Relaxed crystal structures

ScIrS3 (R-3m), relaxed in r2SCAN+rVV10:
{"group": "R-3m", "cell": {"a": 3.671, "c": 49.736}, "sites": [["Sc", "6c", 0, 0, 0.0554], ["Ir", "6c", 0, 0, 0.113], ["S", "6c", 0, 0, 0.1969], ["S", "6c", 0, 0, 0.3026], ["S", "6c", 0, 0, 0.4239]]}

ScIrS3 (P21/c), relaxed in r2SCAN+rVV10:
{"group": "P2_1/n", "cell": {"a": 6.292, "b": 6.34, "c": 8.913, "beta": 90.65}, "sites": [["Ir", "4e", 0.2496, 0.0532, 0.0979], ["Sc", "4e", 0.2529, 0.4476, 0.8946], ["S", "4e", 0.3814, 0.405, 0.1706], ["S", "4e", 0.4102, 0.0925, 0.8555], ["S", "4e", 0.9387, 0.2292, 0.0086]]}

ScIrS3 (P2/c), relaxed in r2SCAN+rVV10:
{"group": "P2/c", "cell": {"a": 8.986, "b": 6.158, "c": 6.396, "beta": 84.99}, "sites": [["Ir", "4g", 0.1004, 0.2508, 0.0239], ["Sc", "4g", 0.3727, 0.2627, 0.566], ["S", "4g", 0.1399, 0.3945, 0.3708], ["S", "4g", 0.3433, 0.1072, 0.927], ["S", "2e", 0, 0.952, 0.25], ["S", "2f", 0.5, 0.434, 0.25]]}

ScIrS3 (P-1), relaxed in r2SCAN+rVV10:
{"group": "P-1", "cell": {"a": 6.27, "b": 6.27, "c": 16.989, "alpha": 93.53, "beta": 82.93, "gamma": 119.99}, "sites": [["Sc", "1a", 0, 0, 0], ["Sc", "2i", 0.2247, 0.6657, 0.3229], ["Sc", "1f", 0.5, 0, 0.5], ["Sc", "2i", 0.1674, 0.3327, 0.5], ["Ir", "2i", 0.9455, 0.0001, 0.1635], ["Ir", "2i", 0.2807, 0.6667, 0.1579], ["Ir", "2i", 0.6131, 0.3334, 0.1608], ["S", "2i", 0.305, 0.0049, 0.0914], ["S", "2i", 0.9648, 0.3306, 0.0914], ["S", "2i", 0.6389, 0.6647, 0.0914], ["S", "2i", 0.5859, -0.0004, 0.2298], ["S", "2i", 0.9237, 0.6631, 0.2297], ["S", "2i", 0.2607, 0.3375, 0.2297], ["S", "2i", 0.1958, -0.0039, 0.4126], ["S", "2i", 0.8669, 0.3373, 0.4119], ["S", "2i", 0.5254, 0.667, 0.4126]]}

ScIrS3 (R-3), relaxed in r2SCAN+rVV10:
{"group": "R-3", "cell": {"a": 6.24, "c": 34.601}, "sites": [["Ir", "3a", 0, 0, 0], ["Ir", "3b", 0, 0, 0.5], ["Ir", "6c", 0, 0, 0.1679], ["Sc", "6c", 0, 0, 0.0871], ["Sc", "6c", 0, 0, 0.3334], ["S", "18f", 0.3194, 0.0004, 0.041], ["S", "18f", 0.6658, -0.0041, 0.1327]]}

ScIrS3 (P21/m), relaxed in r2SCAN+rVV10:
{"group": "P2_1/m", "cell": {"a": 6.249, "b": 3.654, "c": 8.638, "beta": 102.72}, "sites": [["Ir", "2e", 0.7436, 0.25, 0.9952], ["Sc", "2e", 0.8463, 0.25, 0.3456], ["S", "2e", 0.4602, 0.25, 0.1387], ["S", "2e", 0.0465, 0.25, 0.8638], ["S", "2e", 0.2407, 0.25, 0.4882]]}

ScIrS3 (R-3), relaxed in r2SCAN+rVV10:
{"group": "R-3", "cell": {"a": 6.299, "c": 16.055}, "sites": [["Sc", "6c", 0, 0, 0.3461], ["Ir", "6c", 0, 0, 0.162], ["S", "18f", 0.3252, 0.0174, 0.244]]}

ScIrS3 (P21/m), relaxed in r2SCAN+rVV10:
{"group": "P2_1/m", "cell": {"a": 6.231, "b": 3.611, "c": 16.464, "beta": 96.56}, "sites": [["Sc", "2e", 0.7433, 0.25, 0.0011], ["Sc", "2e", 0.1451, 0.25, 0.1882], ["Ir", "2e", 0.2017, 0.25, 0.3554], ["Ir", "2e", 0.7084, 0.75, 0.3526], ["S", "2e", 0.4412, 0.25, 0.0904], ["S", "2e", 0.9487, 0.75, 0.0927], ["S", "2e", 0.8454, 0.25, 0.2794], ["S", "2e", 0.3512, 0.75, 0.2794], ["S", "2e", 0.5632, 0.25, 0.424], ["S", "2e", 0.0566, 0.75, 0.4244]]}

ScIrS3 (P-1), relaxed in r2SCAN+rVV10:
{"group": "P-1", "cell": {"a": 6.136, "b": 6.137, "c": 39.094, "alpha": 89.99, "beta": 89.92, "gamma": 119.79}, "sites": [["Ir", "2i", 0.3332, 0.6666, 0.0077], ["Ir", "2i", 0.6659, 0.3329, 0.0726], ["Ir", "2i", -0.0006, -0.0005, 0.0571], ["Ir", "2i", -0.0015, -0.001, 0.1376], ["Ir", "2i", 0.3321, 0.6658, 0.1215], ["Ir", "2i", 0.3307, 0.6649, 0.2001], ["Ir", "2i", 0.6646, 0.3311, 0.1894], ["Sc", "2i", 0.6684, 0.3366, 0.2692], ["Sc", "2i", -0.0022, -0.004, 0.2638], ["Sc", "2i", 0.3368, -0.0001, 0.3442], ["Sc", "2i", -0.0014, 0.3357, 0.3442], ["Sc", "2i", -0.0028, 0.6694, 0.422], ["Sc", "2i", 0.3342, 0.3333, 0.4221], ["Sc", "2i", 0.3352, 0.6729, 0.5001], ["S", "2i", 0.3701, 0.3328, 0.0325], ["S", "2i", 0.6663, 0.037, 0.0324], ["S", "2i", 0.9617, 0.6286, 0.0325], ["S", "2i", 0.2942, -0.0019, 0.0973], ["S", "2i", 0.0006, 0.2959, 0.0974], ["S", "2i", 0.7031, 0.7047, 0.0973], ["S", "2i", 0.0281, 0.6596, 0.1621], ["S", "2i", 0.337, 0.3672, 0.1621], ["S", "2i", 0.6288, 0.9682, 0.1621], ["S", "2i", 0.9781, 0.33, 0.2267], ["S", "2i", 0.6642, 0.6456, 0.2268], ["S", "2i", 0.3553, 0.0189, 0.2272], ["S", "2i", 0.6731, 0.0015, 0.3058], ["S", "2i", 0.011, 0.6733, 0.3044], ["S", "2i", 0.3201, 0.3209, 0.3047], ["S", "2i", 0.0085, 0.006, 0.3831], ["S", "2i", 0.3255, 0.6631, 0.3831], ["S", "2i", 0.6667, 0.3358, 0.3829], ["S", "2i", 0.3292, 0.0002, 0.4614], ["S", "2i", 0.0067, 0.3451, 0.461], ["S", "2i", 0.662, 0.6583, 0.4611]]}

ScIrS3 (C2/m), relaxed in r2SCAN+rVV10:
{"group": "C2/m", "cell": {"a": 6.244, "b": 10.815, "c": 17.109, "beta": 96.99}, "sites": [["Sc", "2a", 0, 0, 0], ["Sc", "2d", 0, 0.5, 0.5], ["Sc", "4g", 0, 0.3327, 0], ["Sc", "4i", 0.393, 0, 0.1761], ["Ir", "4i", 0.4462, 0, 0.339], ["Ir", "8j", 0.0538, 0.1667, 0.6609], ["S", "4i", 0.0869, 0, 0.2695], ["S", "4i", 0.192, 0, 0.5911], ["S", "4i", 0.3078, 0, 0.9122], ["S", "8j", 0.0911, 0.3318, 0.2695], ["S", "8j", 0.1973, 0.1648, 0.0871], ["S", "8j", 0.1998, 0.3308, 0.5911]]}

ScIrS3 (P-1), relaxed in r2SCAN+rVV10:
{"group": "P-1", "cell": {"a": 6.243, "b": 6.244, "c": 11.568, "alpha": 95.09, "beta": 79.41, "gamma": 120.93}, "sites": [["Ir", "1a", 0, 0, 0], ["Ir", "2i", 0.3344, 0.6664, 0.9965], ["Ir", "1f", 0.5, 0, 0.5], ["Sc", "2i", 0.2513, 0.6654, 0.2424], ["Sc", "2i", 0.1661, 0.3336, 0.5], ["S", "2i", 0.6331, -0.003, 0.1036], ["S", "2i", 0.9693, 0.6717, 0.1041], ["S", "2i", 0.2956, 0.3333, 0.1039], ["S", "2i", 0.2291, 0.0043, 0.3743], ["S", "2i", 0.8637, 0.3219, 0.3739], ["S", "2i", 0.546, 0.6868, 0.3745]]}

ScIrS3 (C2/m), relaxed in r2SCAN+rVV10:
{"group": "C2/m", "cell": {"a": 6.274, "b": 10.861, "c": 16.576, "beta": 90.06}, "sites": [["Sc", "2a", 0, 0, 0], ["Sc", "2c", 0, 0, 0.5], ["Sc", "4g", 0, 0.3322, 0], ["Sc", "4i", 0.3375, 0, 0.183], ["Ir", "4i", 0.3343, 0, 0.6606], ["Ir", "8j", 0.1663, 0.1615, 0.3398], ["S", "4i", 0.0036, 0, 0.7297], ["S", "4i", 0.3354, 0, 0.4094], ["S", "4i", 0.3393, 0, 0.9107], ["S", "8j", 0.0002, 0.3317, 0.2694], ["S", "8j", 0.1676, 0.1668, 0.5893], ["S", "8j", 0.1698, 0.1635, 0.0888]]}

ScIrS3 (P-1), relaxed in r2SCAN+rVV10:
{"group": "P-1", "cell": {"a": 6.269, "b": 6.27, "c": 33.789, "alpha": 88.23, "beta": 93.54, "gamma": 119.99}, "sites": [["Sc", "1a", 0, 0, 0], ["Sc", "2i", 0.3868, 0.6667, 0.1606], ["Sc", "2i", 0.7727, 0.332, 0.3221], ["Sc", "2i", 0.8039, -0.0008, 0.4106], ["Sc", "2i", 0.1365, 0.6663, 0.4107], ["Sc", "2i", 0.4693, 0.3336, 0.4106], ["Sc", "1f", 0.5, 0, 0.5], ["Ir", "2i", 0.0272, 0, 0.0817], ["Ir", "2i", 0.3596, 0.6666, 0.0789], ["Ir", "2i", 0.6934, 0.3333, 0.0803], ["Ir", "2i", 0.0802, -0.0001, 0.241], ["Ir", "2i", 0.414, 0.6666, 0.2424], ["Ir", "2i", 0.7464, 0.3333, 0.2396], ["S", "2i", 0.3505, 0.0038, 0.0457], ["S", "2i", 0.0113, 0.3314, 0.0457], ["S", "2i", 0.6838, 0.6647, 0.0457], ["S", "2i", 0.703, 0.002, 0.115], ["S", "2i", 0.0362, 0.6626, 0.115], ["S", "2i", 0.3755, 0.3352, 0.115], ["S", "2i", 0.3973, -0.0027, 0.2063], ["S", "2i", 0.0714, 0.3313, 0.2063], ["S", "2i", 0.7374, 0.6713, 0.2063], ["S", "2i", 0.7624, 0.004, 0.2755], ["S", "2i", 0.0875, 0.6662, 0.2755], ["S", "2i", 0.4253, 0.3296, 0.2755], ["S", "2i", 0.4593, 0.0036, 0.3665], ["S", "2i", 0.1184, 0.3335, 0.3669], ["S", "2i", 0.7888, 0.6627, 0.3669], ["S", "2i", 0.1565, -0.0003, 0.4543], ["S", "2i", 0.4844, 0.6718, 0.4543], ["S", "2i", 0.812, 0.3272, 0.4546]]}

ScIrS3 (P-1), relaxed in r2SCAN:
{"group": "P-1", "cell": {"a": 6.289, "b": 6.289, "c": 17.138, "alpha": 93.51, "beta": 82.97, "gamma": 119.99}, "sites": [["Sc", "1a", 0, 0, 0], ["Sc", "2i", 0.2245, 0.6655, 0.323], ["Sc", "1f", 0.5, 0, 0.5], ["Sc", "2i", 0.1674, 0.3327, 0.5], ["Ir", "2i", 0.9453, -0.0001, 0.1638], ["Ir", "2i", 0.2805, 0.6665, 0.1582], ["Ir", "2i", 0.6128, 0.3332, 0.1611], ["S", "2i", 0.303, 0.0049, 0.0925], ["S", "2i", 0.964, 0.3287, 0.0925], ["S", "2i", 0.6402, 0.666, 0.0925], ["S", "2i", 0.5845, -0.0015, 0.2293], ["S", "2i", 0.9247, 0.6625, 0.2292], ["S", "2i", 0.2612, 0.3387, 0.2292], ["S", "2i", 0.1955, -0.0055, 0.4135], ["S", "2i", 0.8684, 0.339, 0.4127], ["S", "2i", 0.5236, 0.667, 0.4135]]}

ScIrS3 (C2/m), relaxed in r2SCAN+rVV10:
{"group": "C2/m", "cell": {"a": 6.28, "b": 10.843, "c": 16.824, "beta": 97.19}, "sites": [["Sc", "2a", 0, 0, 0], ["Sc", "2d", 0, 0.5, 0.5], ["Sc", "4g", 0, 0.3324, 0], ["Sc", "4i", 0.274, 0, 0.8183], ["Ir", "4i", 0.4516, 0, 0.3354], ["Ir", "8j", 0.0551, 0.1641, 0.6614], ["S", "4i", 0.0894, 0, 0.2683], ["S", "4i", 0.1949, 0, 0.5928], ["S", "4i", 0.3693, 0, 0.0888], ["S", "8j", 0.0915, 0.33, 0.2679], ["S", "8j", 0.1401, 0.1637, 0.9119], ["S", "8j", 0.1975, 0.3329, 0.5916]]}
